Relaxed point defects in AsSi2H4 (R-3)

Each is one defect in a periodic cell, named by the atoms that it adds and removes. Nearby atoms may have rearranged, and its site needn't be the most stable one. Unless it was free, the lattice is the bulk crystal's, which may come from another functional.

One Si vacancy (As12H48Si23), relaxed in r2SCANh:
83
Lattice="-11.7999 -6.8127 5.9457 0 13.6253 5.9457 -11.7999 6.8127 -5.9457" pbc="T T T"
H -8.036 3.506 -2.376
H -16.707 5.407 -2.418
H -11.055 12.66 -2.256
Si -6.661 2.965 -2.213
Si -17.857 4.483 -2.237
Si -10.799 14.075 -1.893
H -6.24 3.186 -0.808
H -17.867 4.025 -0.826
H -15.56 10.372 -0.61
H -12.905 1.965 -0.489
H -7.016 8.507 -0.527
H -10.951 14.241 -0.43
H -13.802 12.689 -0.336
H -15.774 2.304 -0.195
H -5.88 5.876 -0.226
As -9.005 0.994 0.344
As -18.43 7.487 0.327
As -8.104 12.383 0.383
Si -10.99 -0.228 0.74
Si -18.361 9.813 0.749
Si -6.079 11.23 0.78
H -6.217 -0.413 0.867
H -8.209 15.509 0.868
H -21.117 5.947 1.039
Si -7.64 -0.791 1.059
Si -7.196 14.443 1.083
Si -20.621 7.339 1.185
Si -4.279 7.883 1.948
Si -14.858 -0.086 1.977
Si -16.33 13.083 1.971
H -17.853 9.973 2.133
H -11.371 0.017 2.153
H -14.481 1.336 2.186
H -5.715 7.58 2.168
H -6.123 10.736 2.178
H -15.255 12.077 2.172
H -1.724 6.694 2.265
As -3.025 5.997 2.607
As -17.092 -0.393 2.666
H -3.932 9.096 2.731
As -15.539 15.185 2.695
H -13.933 -0.939 2.765
H -17.521 12.664 2.753
H -6.131 1.267 3.223
H -9.748 14.829 3.228
As -8.124 -1.245 3.321
H -19.842 4.861 3.257
As -20.459 8.012 3.437
As -6.593 14.256 3.353
H -8.383 1.867 3.84
H -5.598 3.942 3.83
H -9.223 12.554 3.829
H -17.655 3.107 3.855
H -17.925 6.187 3.867
H -12.316 13.89 3.86
Si -7.311 0.856 4.025
Si -8.836 13.974 4.028
Si -19.385 6.014 4.073
Si -16.474 -0.572 4.934
Si -2.972 6.714 4.858
Si -16.044 14.71 4.949
H -2.573 8.136 4.998
H -15.442 -1.62 5.139
H -17.471 14.336 5.126
Si -5.133 4.119 5.228
Si -17.66 2.613 5.255
Si -12.701 14.13 5.273
As -15.605 1.506 5.628
As -5.172 6.447 5.658
As -14.692 12.912 5.657
H -17.78 7.971 6.249
H -7.912 11.606 6.217
H -9.758 1.439 6.428
H -10.784 11.936 6.507
H -7.914 3.613 6.625
H -16.704 5.316 6.587
H -5.788 9.905 6.824
H -17.423 10.672 6.828
Si -5.806 9.45 8.236
Si -17.005 10.899 8.233
H -6.956 8.524 8.412
H -15.628 10.366 8.4
H -11.789 1.312 9.309
